Relaxed point defects in SiC (R3m)

Each is one defect in a periodic cell, named by the atoms that it adds and removes. Nearby atoms may have rearranged, and its site needn't be the most stable one. Unless it was free, the lattice is the bulk crystal's, which may come from another functional.

One C vacancy (C175Si176, charge +2), relaxed in r2SCAN:
351
Lattice="-12.3029 0 0 -6.1515 -10.6547 0 -6.1515 3.5516 27.7559" pbc="T T T"
C -16.931 -7.994 1.883
C -13.842 -7.991 1.89
C -10.765 -7.99 1.89
C -7.679 -7.995 1.885
C -15.384 -5.324 1.888
C -12.303 -5.326 1.889
C -9.226 -5.326 1.89
C -6.153 -5.328 1.891
C -10.764 -2.651 1.885
C -7.691 -2.664 1.891
C -4.614 -2.663 1.891
C -13.845 -2.648 1.883
C -9.238 -0.012 1.882
C -6.152 -0.006 1.888
C -3.066 -0.012 1.882
Si -13.831 -9.756 2.533
Si -10.779 -9.755 2.534
Si -15.365 -7.099 2.533
Si -12.304 -7.103 2.527
Si -9.242 -7.097 2.531
Si -6.154 -7.09 2.532
Si -13.838 -4.456 2.532
Si -10.768 -4.456 2.531
Si -7.689 -4.439 2.526
Si -4.619 -4.438 2.527
Si -9.218 -1.784 2.532
Si -6.153 -1.781 2.527
Si -3.089 -1.784 2.533
Si -16.829 -9.717 2.568
Si -7.785 -9.714 2.57
Si -12.304 -1.885 2.571
C -16.92 -9.769 4.422
C -13.841 -9.767 4.419
C -10.765 -9.767 4.419
C -7.685 -9.77 4.421
C -15.379 -7.104 4.419
C -12.303 -7.104 4.419
C -9.227 -7.104 4.418
C -6.152 -7.101 4.419
C -13.841 -4.44 4.418
C -10.765 -4.439 4.418
C -7.689 -4.44 4.418
C -4.615 -4.44 4.418
C -12.303 -1.772 4.421
C -9.224 -1.778 4.418
C -6.152 -1.777 4.418
C -3.079 -1.778 4.419
Si -16.917 -7.974 5.06
Si -13.838 -7.99 5.058
Si -10.766 -7.99 5.058
Si -7.686 -7.974 5.061
Si -15.382 -5.325 5.056
Si -12.301 -5.329 5.057
Si -9.222 -5.325 5.056
Si -6.151 -5.321 5.056
Si -13.856 -2.67 5.061
Si -10.748 -2.67 5.061
Si -7.683 -2.667 5.056
Si -4.618 -2.667 5.056
Si -12.301 0.001 5.066
Si -9.213 -0.01 5.06
Si -6.151 -0.004 5.056
Si -3.088 -0.01 5.06
C -16.915 -7.992 6.943
C -13.838 -7.991 6.944
C -10.763 -7.991 6.944
C -7.687 -7.992 6.943
C -15.376 -5.327 6.943
C -12.301 -5.327 6.943
C -9.225 -5.327 6.943
C -6.149 -5.327 6.943
C -13.838 -2.663 6.943
C -10.764 -2.662 6.943
C -7.686 -2.664 6.943
C -4.611 -2.664 6.944
C -12.301 0 6.941
C -9.226 0 6.943
C -6.149 0 6.943
C -3.073 0 6.942
Si -18.453 -7.101 7.58
Si -15.375 -7.103 7.579
Si -12.301 -7.104 7.58
Si -9.228 -7.103 7.579
Si -16.915 -4.44 7.579
Si -13.839 -4.443 7.579
Si -10.764 -4.442 7.579
Si -7.688 -4.44 7.579
Si -15.379 -1.777 7.58
Si -12.302 -1.778 7.581
Si -9.223 -1.778 7.58
Si -6.15 -1.776 7.579
Si -13.841 0.888 7.581
Si -10.762 0.888 7.58
Si -7.686 0.889 7.579
Si -4.614 0.889 7.579
C -18.454 -7.105 9.467
C -15.378 -7.105 9.467
C -12.302 -7.104 9.467
C -9.226 -7.105 9.467
C -16.915 -4.441 9.467
C -13.839 -4.44 9.466
C -10.764 -4.44 9.466
C -7.689 -4.441 9.467
C -15.378 -1.777 9.467
C -12.302 -1.777 9.466
C -9.227 -1.777 9.467
C -6.15 -1.777 9.467
C -13.84 0.887 9.466
C -10.765 0.886 9.466
C -7.689 0.887 9.466
C -4.612 0.887 9.466
Si -16.914 -7.991 10.1
Si -13.839 -7.991 10.1
Si -10.764 -7.992 10.1
Si -7.688 -7.991 10.101
Si -15.377 -5.328 10.099
Si -12.301 -5.328 10.1
Si -9.226 -5.328 10.099
Si -6.15 -5.327 10.099
Si -13.839 -2.665 10.1
Si -10.763 -2.665 10.1
Si -7.687 -2.664 10.099
Si -4.612 -2.665 10.099
Si -12.301 -0.001 10.1
Si -9.225 -0.001 10.1
Si -6.15 -0.001 10.099
Si -3.075 0 10.1
C -19.99 -7.99 11.991
C -16.915 -7.99 11.99
C -13.839 -7.991 11.991
C -10.763 -7.991 11.991
C -18.452 -5.327 11.99
C -15.377 -5.327 11.99
C -12.301 -5.327 11.991
C -9.225 -5.327 11.99
C -16.915 -2.663 11.99
C -13.839 -2.663 11.99
C -10.763 -2.663 11.991
C -7.687 -2.663 11.99
C -15.377 0 11.99
C -12.301 0 11.99
C -9.225 0 11.99
C -6.149 0 11.99
Si -18.453 -7.103 12.621
Si -15.378 -7.103 12.62
Si -12.302 -7.103 12.621
Si -9.226 -7.103 12.621
Si -16.915 -4.44 12.62
Si -13.84 -4.44 12.62
Si -10.764 -4.44 12.62
Si -7.688 -4.44 12.62
Si -15.378 -1.776 12.621
Si -12.302 -1.776 12.621
Si -9.226 -1.776 12.621
Si -6.15 -1.776 12.62
Si -13.84 0.887 12.62
Si -10.764 0.888 12.62
Si -7.688 0.887 12.62
Si -4.613 0.887 12.62
C -18.454 -7.104 14.515
C -15.379 -7.104 14.514
C -12.303 -7.104 14.515
C -9.227 -7.104 14.515
C -16.917 -4.44 14.514
C -13.841 -4.44 14.514
C -10.765 -4.44 14.514
C -7.689 -4.44 14.514
C -15.378 -1.776 14.515
C -12.303 -1.776 14.514
C -9.227 -1.776 14.515
C -6.151 -1.776 14.514
C -13.841 0.888 14.514
C -10.765 0.888 14.514
C -7.689 0.887 14.514
C -4.613 0.887 14.514
Si -19.992 -7.991 15.142
Si -16.916 -7.991 15.142
Si -13.84 -7.991 15.142
Si -10.764 -7.991 15.142
Si -18.454 -5.327 15.142
Si -15.378 -5.327 15.141
Si -12.302 -5.327 15.142
Si -9.226 -5.327 15.141
Si -16.916 -2.664 15.142
Si -13.84 -2.664 15.142
Si -10.764 -2.664 15.142
Si -7.688 -2.664 15.142
Si -15.378 0 15.142
Si -12.302 0 15.141
Si -9.227 0 15.141
Si -6.151 0 15.141
C -19.991 -7.991 17.04
C -16.916 -7.991 17.039
C -13.84 -7.991 17.039
C -10.764 -7.991 17.039
C -18.454 -5.327 17.039
C -15.378 -5.327 17.038
C -12.302 -5.327 17.039
C -9.226 -5.327 17.039
C -16.916 -2.663 17.039
C -13.84 -2.663 17.039
C -10.765 -2.663 17.039
C -7.689 -2.663 17.039
C -15.378 0 17.039
C -12.303 0 17.038
C -9.227 0 17.039
C -6.151 0 17.038
Si -21.53 -7.103 17.663
Si -18.455 -7.103 17.664
Si -15.38 -7.103 17.662
Si -12.303 -7.104 17.662
Si -19.993 -4.44 17.663
Si -16.917 -4.44 17.663
Si -13.842 -4.44 17.662
Si -10.765 -4.439 17.662
Si -18.455 -1.776 17.663
Si -15.379 -1.776 17.663
Si -12.304 -1.776 17.663
Si -9.228 -1.776 17.663
Si -16.917 0.887 17.662
Si -13.841 0.887 17.663
Si -10.766 0.887 17.663
Si -7.69 0.887 17.662
C -21.532 -7.104 19.563
C -18.457 -7.104 19.564
C -15.381 -7.104 19.563
C -12.305 -7.104 19.563
C -19.994 -4.44 19.563
C -16.919 -4.44 19.563
C -13.843 -4.44 19.563
C -10.767 -4.44 19.563
C -18.456 -1.777 19.563
C -15.381 -1.777 19.564
C -12.305 -1.777 19.563
C -9.229 -1.777 19.563
C -16.918 0.887 19.563
C -13.843 0.887 19.563
C -10.767 0.887 19.563
C -7.692 0.887 19.563
Si -19.993 -7.991 20.184
Si -16.918 -7.991 20.183
Si -13.842 -7.991 20.181
Si -10.766 -7.991 20.181
Si -18.456 -5.327 20.184
Si -15.38 -5.327 20.183
Si -12.304 -5.327 20.181
Si -9.228 -5.327 20.183
Si -16.918 -2.664 20.184
Si -13.842 -2.663 20.184
Si -10.766 -2.663 20.184
Si -7.69 -2.664 20.184
Si -15.38 0 20.184
Si -12.304 0 20.184
Si -9.229 0 20.183
Si -6.153 0 20.182
C -21.531 -5.327 22.087
C -18.455 -5.327 22.087
C -15.38 -5.326 22.087
C -12.304 -5.326 22.087
C -19.993 -2.663 22.086
C -16.917 -2.663 22.087
C -13.842 -2.662 22.087
C -10.766 -2.663 22.087
C -18.455 0 22.087
C -15.379 0 22.087
C -12.303 0.001 22.087
C -9.228 0 22.086
C -16.916 2.664 22.087
C -13.841 2.664 22.087
C -10.766 2.664 22.087
C -7.691 2.664 22.087
Si -21.53 -7.103 22.701
Si -18.456 -7.103 22.705
Si -15.382 -7.103 22.701
Si -12.304 -7.103 22.693
Si -19.993 -4.439 22.705
Si -16.919 -4.439 22.705
Si -13.844 -4.437 22.701
Si -10.765 -4.438 22.701
Si -18.456 -1.777 22.705
Si -15.381 -1.776 22.706
Si -12.305 -1.775 22.706
Si -9.228 -1.776 22.705
Si -16.918 0.886 22.701
Si -13.842 0.887 22.705
Si -10.767 0.888 22.705
Si -7.692 0.886 22.7
C -21.53 -7.103 24.611
C -18.457 -7.104 24.61
C -15.383 -7.102 24.61
C -12.305 -7.104 24.608
C -19.994 -4.44 24.609
C -16.92 -4.439 24.609
C -13.845 -4.438 24.611
C -10.765 -4.439 24.611
C -18.456 -1.778 24.609
C -15.381 -1.776 24.61
C -12.305 -1.776 24.61
C -9.229 -1.777 24.61
C -16.919 0.884 24.611
C -13.843 0.887 24.61
C -10.767 0.887 24.61
C -7.691 0.884 24.61
Si -21.527 -5.325 25.226
Si -18.456 -5.327 25.229
Si -15.384 -5.324 25.226
Si -12.304 -5.319 25.199
Si -19.993 -2.664 25.229
Si -16.918 -2.663 25.23
Si -13.842 -2.659 25.229
Si -10.766 -2.659 25.229
Si -18.456 -0.005 25.226
Si -15.377 -0.002 25.229
Si -12.304 0 25.23
Si -9.231 -0.002 25.228
Si -16.911 2.659 25.199
Si -13.838 2.662 25.228
Si -10.77 2.662 25.228
Si -7.697 2.66 25.197
C -21.531 -5.326 27.133
C -18.456 -5.328 27.134
C -15.382 -5.326 27.132
C -12.305 -5.316 27.14
C -19.994 -2.663 27.134
C -16.917 -2.663 27.134
C -13.841 -2.665 27.135
C -10.767 -2.664 27.135
C -18.456 -0.001 27.132
C -15.38 0.002 27.135
C -12.303 0 27.134
C -9.228 0.002 27.134
C -16.91 2.658 27.141
C -13.843 2.663 27.134
C -10.765 2.664 27.134
C -7.699 2.659 27.138
Si -12.305 -7.102 27.537
Si -21.52 -7.096 27.742
Si -18.457 -7.103 27.747
Si -15.393 -7.095 27.741
Si -23.057 -4.433 27.744
Si -19.99 -4.438 27.75
Si -16.923 -4.437 27.75
Si -13.857 -4.433 27.746
Si -18.456 -1.781 27.749
Si -9.228 -1.776 27.748
Si -19.993 0.873 27.743
Si -16.92 0.872 27.745
Si -15.381 -1.777 27.75
Si -12.305 -1.774 27.753
Si -13.84 0.886 27.753
Si -10.769 0.887 27.753

One C vacancy (C175Si176), loosely relaxed in r2SCAN:
351
Lattice="-12.3029 0 0 -6.1515 -10.6547 0 -6.1515 3.5516 27.7559" pbc="T T T"
Si -16.927 -8.023 0.026
Si -13.847 -8.005 0.003
Si -10.762 -8.005 0.003
Si -7.682 -8.023 0.029
Si -15.392 -5.353 -0.001
Si -9.217 -5.354 0
Si -6.153 -5.334 0.003
Si -7.689 -2.672 -0.002
Si -4.615 -2.671 -0.001
Si -12.298 -0.232 0.047
Si -9.25 -0.014 0.003
Si -6.152 -0.007 0.003
Si -3.052 -0.012 0.005
C -13.853 -7.988 1.895
C -10.757 -7.986 1.895
C -16.925 -7.932 1.907
C -7.687 -7.929 1.911
C -15.384 -5.32 1.891
C -12.304 -5.339 1.886
C -9.225 -5.321 1.891
C -6.152 -5.284 1.894
C -13.868 -2.697 1.856
C -10.737 -2.703 1.855
C -7.697 -2.639 1.89
C -4.605 -2.637 1.89
C -9.344 0.018 1.9
C -6.152 0.011 1.895
C -2.962 0.021 1.901
Si -12.3 -1.772 2.289
Si -13.882 -9.754 2.527
Si -10.728 -9.752 2.528
Si -15.379 -7.085 2.532
Si -12.306 -7.11 2.522
Si -9.231 -7.083 2.532
Si -6.155 -7.044 2.532
Si -13.839 -4.448 2.512
Si -10.767 -4.449 2.511
Si -7.698 -4.415 2.52
Si -4.609 -4.413 2.52
Si -9.251 -1.765 2.511
Si -6.153 -1.764 2.519
Si -3.053 -1.761 2.512
Si -17.066 -9.656 2.608
Si -7.55 -9.651 2.615
C -12.303 -1.701 4.304
C -13.848 -9.75 4.42
C -10.763 -9.749 4.421
C -15.377 -7.077 4.427
C -12.304 -7.09 4.419
C -9.232 -7.076 4.428
C -6.153 -7.071 4.43
C -13.836 -4.418 4.407
C -10.772 -4.418 4.407
C -7.693 -4.417 4.417
C -4.611 -4.416 4.418
C -9.228 -1.752 4.407
C -6.152 -1.759 4.416
C -3.076 -1.75 4.408
C -16.914 -9.722 4.476
C -7.698 -9.721 4.481
Si -13.842 -7.972 5.049
Si -10.764 -7.971 5.049
Si -15.374 -5.299 5.045
Si -12.302 -5.309 5.039
Si -9.232 -5.298 5.045
Si -6.151 -5.296 5.049
Si -13.828 -2.626 4.996
Si -10.777 -2.625 4.996
Si -7.693 -2.641 5.041
Si -4.609 -2.641 5.041
Si -6.152 0.018 5.04
Si -16.916 -7.949 5.07
Si -7.692 -7.948 5.072
Si -12.304 0.033 5.053
Si -9.228 0.021 5.051
Si -3.078 0.023 5.053
C -13.84 -7.974 6.945
C -10.763 -7.974 6.945
C -15.376 -5.305 6.941
C -12.302 -5.312 6.936
C -9.228 -5.305 6.941
C -6.151 -5.303 6.946
C -13.83 -2.638 6.912
C -10.774 -2.638 6.913
C -7.69 -2.643 6.938
C -4.611 -2.643 6.938
C -12.302 0.015 6.948
C -9.226 0.018 6.946
C -6.151 0.019 6.938
C -3.076 0.018 6.947
C -16.916 -7.963 6.959
C -7.688 -7.963 6.96
Si -18.454 -7.078 7.581
Si -15.375 -7.082 7.575
Si -12.302 -7.087 7.569
Si -9.23 -7.081 7.575
Si -16.915 -4.419 7.569
Si -13.837 -4.416 7.556
Si -10.768 -4.417 7.557
Si -7.691 -4.419 7.569
Si -15.373 -1.759 7.561
Si -12.303 -1.758 7.564
Si -9.232 -1.759 7.56
Si -6.151 -1.758 7.565
Si -13.841 0.907 7.571
Si -10.765 0.906 7.571
Si -7.689 0.903 7.57
Si -4.614 0.903 7.571
C -18.454 -7.088 9.474
C -15.377 -7.089 9.469
C -12.303 -7.091 9.465
C -9.229 -7.089 9.469
C -16.916 -4.427 9.465
C -13.84 -4.424 9.457
C -10.766 -4.424 9.458
C -7.69 -4.427 9.465
C -15.376 -1.766 9.461
C -12.303 -1.765 9.462
C -9.231 -1.765 9.46
C -6.152 -1.764 9.463
C -13.841 0.901 9.467
C -10.765 0.901 9.467
C -7.689 0.899 9.466
C -4.614 0.899 9.467
Si -16.915 -7.978 10.095
Si -13.839 -7.979 10.094
Si -10.765 -7.979 10.094
Si -7.689 -7.978 10.095
Si -15.376 -5.313 10.091
Si -12.302 -5.313 10.087
Si -9.228 -5.313 10.091
Si -6.151 -5.313 10.095
Si -13.839 -2.652 10.091
Si -10.766 -2.651 10.091
Si -7.69 -2.651 10.09
Si -4.612 -2.651 10.09
Si -12.302 0.012 10.091
Si -9.227 0.011 10.091
Si -6.151 0.011 10.092
Si -3.074 0.011 10.091
C -19.991 -7.983 11.991
C -16.914 -7.983 11.991
C -13.839 -7.984 11.99
C -10.764 -7.984 11.99
C -18.453 -5.319 11.99
C -15.376 -5.319 11.988
C -12.301 -5.319 11.986
C -9.226 -5.319 11.988
C -16.914 -2.656 11.988
C -13.839 -2.656 11.988
C -10.763 -2.656 11.988
C -7.688 -2.655 11.987
C -15.377 0.007 11.988
C -12.301 0.007 11.988
C -9.226 0.007 11.988
C -6.15 0.007 11.989
Si -18.454 -7.097 12.617
Si -15.377 -7.097 12.616
Si -12.302 -7.097 12.616
Si -9.227 -7.097 12.616
Si -16.915 -4.433 12.616
Si -13.839 -4.433 12.616
Si -10.765 -4.433 12.616
Si -7.689 -4.433 12.616
Si -15.378 -1.77 12.616
Si -12.302 -1.77 12.616
Si -9.226 -1.77 12.616
Si -6.151 -1.77 12.616
Si -13.84 0.893 12.616
Si -10.764 0.894 12.616
Si -7.689 0.893 12.616
Si -4.613 0.893 12.616
C -18.454 -7.102 14.514
C -15.378 -7.102 14.513
C -12.303 -7.102 14.513
C -9.227 -7.102 14.513
C -16.916 -4.438 14.513
C -13.84 -4.439 14.513
C -10.766 -4.439 14.513
C -7.69 -4.438 14.513
C -15.378 -1.775 14.513
C -12.303 -1.775 14.513
C -9.227 -1.775 14.513
C -6.151 -1.776 14.513
C -13.841 0.889 14.513
C -10.765 0.888 14.513
C -7.69 0.888 14.513
C -4.613 0.888 14.513
Si -19.992 -7.99 15.141
Si -16.915 -7.99 15.14
Si -13.84 -7.99 15.141
Si -10.764 -7.99 15.141
Si -18.454 -5.326 15.141
Si -15.378 -5.326 15.141
Si -12.302 -5.327 15.141
Si -9.227 -5.326 15.141
Si -16.915 -2.663 15.141
Si -13.84 -2.663 15.141
Si -10.765 -2.663 15.141
Si -7.688 -2.663 15.141
Si -15.378 0.001 15.141
Si -12.302 0.001 15.14
Si -9.227 0 15.141
Si -6.151 0 15.14
C -19.991 -7.994 17.038
C -16.916 -7.994 17.037
C -13.84 -7.995 17.038
C -10.764 -7.995 17.038
C -18.454 -5.33 17.038
C -15.378 -5.331 17.038
C -12.302 -5.331 17.038
C -9.226 -5.331 17.038
C -16.915 -2.668 17.038
C -13.84 -2.668 17.038
C -10.764 -2.668 17.038
C -7.689 -2.668 17.038
C -15.377 -0.004 17.038
C -12.302 -0.004 17.038
C -9.227 -0.004 17.038
C -6.151 -0.004 17.037
Si -21.53 -7.108 17.666
Si -18.454 -7.108 17.665
Si -15.379 -7.108 17.666
Si -12.303 -7.109 17.666
Si -19.993 -4.445 17.666
Si -16.916 -4.445 17.666
Si -13.841 -4.445 17.666
Si -10.765 -4.445 17.666
Si -18.454 -1.781 17.665
Si -15.378 -1.782 17.666
Si -12.303 -1.781 17.667
Si -9.228 -1.782 17.666
Si -16.916 0.882 17.665
Si -13.841 0.883 17.665
Si -10.766 0.883 17.665
Si -7.69 0.882 17.665
C -21.531 -7.113 19.563
C -18.455 -7.113 19.562
C -15.38 -7.113 19.563
C -12.304 -7.115 19.563
C -19.994 -4.45 19.564
C -16.917 -4.451 19.564
C -13.841 -4.451 19.563
C -10.767 -4.451 19.563
C -18.455 -1.787 19.561
C -15.378 -1.788 19.564
C -12.304 -1.787 19.565
C -9.229 -1.788 19.564
C -16.917 0.876 19.561
C -13.842 0.878 19.562
C -10.767 0.878 19.562
C -7.691 0.877 19.561
Si -19.992 -8.001 20.189
Si -16.917 -8.001 20.19
Si -13.842 -8.002 20.19
Si -10.765 -8.002 20.19
Si -18.455 -5.338 20.191
Si -15.378 -5.337 20.192
Si -12.303 -5.339 20.192
Si -9.229 -5.337 20.192
Si -16.917 -2.675 20.19
Si -13.84 -2.677 20.193
Si -10.766 -2.677 20.193
Si -7.69 -2.675 20.19
Si -15.378 -0.012 20.189
Si -12.303 -0.011 20.19
Si -9.229 -0.012 20.189
Si -6.152 -0.012 20.187
C -21.533 -5.341 22.09
C -18.454 -5.342 22.089
C -15.376 -5.341 22.091
C -12.303 -5.347 22.089
C -19.993 -2.68 22.086
C -16.916 -2.68 22.086
C -13.838 -2.684 22.092
C -10.767 -2.684 22.092
C -18.454 -0.018 22.081
C -15.375 -0.018 22.084
C -12.303 -0.015 22.087
C -9.23 -0.018 22.085
C -16.915 2.646 22.086
C -7.69 2.646 22.086
C -13.839 2.65 22.085
C -10.766 2.65 22.086
Si -21.529 -7.119 22.712
Si -18.455 -7.119 22.717
Si -15.38 -7.119 22.713
Si -12.304 -7.123 22.714
Si -19.994 -4.456 22.716
Si -16.916 -4.456 22.716
Si -13.835 -4.462 22.726
Si -10.772 -4.462 22.726
Si -18.455 -1.794 22.712
Si -15.377 -1.796 22.713
Si -12.304 -1.792 22.717
Si -9.231 -1.796 22.714
Si -16.916 0.866 22.707
Si -13.841 0.874 22.713
Si -10.767 0.874 22.713
Si -7.692 0.867 22.708
C -21.531 -7.12 24.606
C -18.456 -7.12 24.615
C -15.381 -7.121 24.607
C -12.304 -7.14 24.609
C -19.997 -4.46 24.613
C -16.916 -4.46 24.613
C -13.83 -4.472 24.633
C -10.779 -4.472 24.633
C -18.456 -1.802 24.607
C -15.374 -1.804 24.607
C -12.305 -1.794 24.613
C -9.235 -1.804 24.608
C -16.915 0.855 24.599
C -13.841 0.873 24.609
C -10.769 0.873 24.609
C -7.695 0.856 24.6
Si -21.533 -5.347 25.245
Si -18.455 -5.343 25.241
Si -15.377 -5.347 25.246
Si -19.996 -2.683 25.237
Si -16.914 -2.683 25.237
Si -13.835 -2.689 25.245
Si -10.773 -2.689 25.245
Si -18.455 -0.026 25.227
Si -15.371 -0.027 25.228
Si -12.304 -0.015 25.238
Si -9.237 -0.027 25.228
Si -16.909 2.63 25.218
Si -7.696 2.631 25.22
Si -13.844 2.65 25.242
Si -10.763 2.65 25.243
Si -12.304 -5.388 25.284
C -21.537 -5.343 27.143
C -18.455 -5.336 27.139
C -15.373 -5.342 27.143
C -19.998 -2.681 27.134
C -16.912 -2.681 27.134
C -13.827 -2.695 27.141
C -10.78 -2.695 27.14
C -18.455 -0.026 27.123
C -15.356 -0.037 27.118
C -12.303 -0.007 27.134
C -9.25 -0.037 27.119
C -16.881 2.6 27.096
C -7.72 2.602 27.1
C -13.846 2.659 27.145
C -10.758 2.66 27.146
C -12.303 -5.439 27.236
Si -16.891 0.837 27.728
Si -7.716 0.838 27.728
Si -18.456 -1.798 27.752
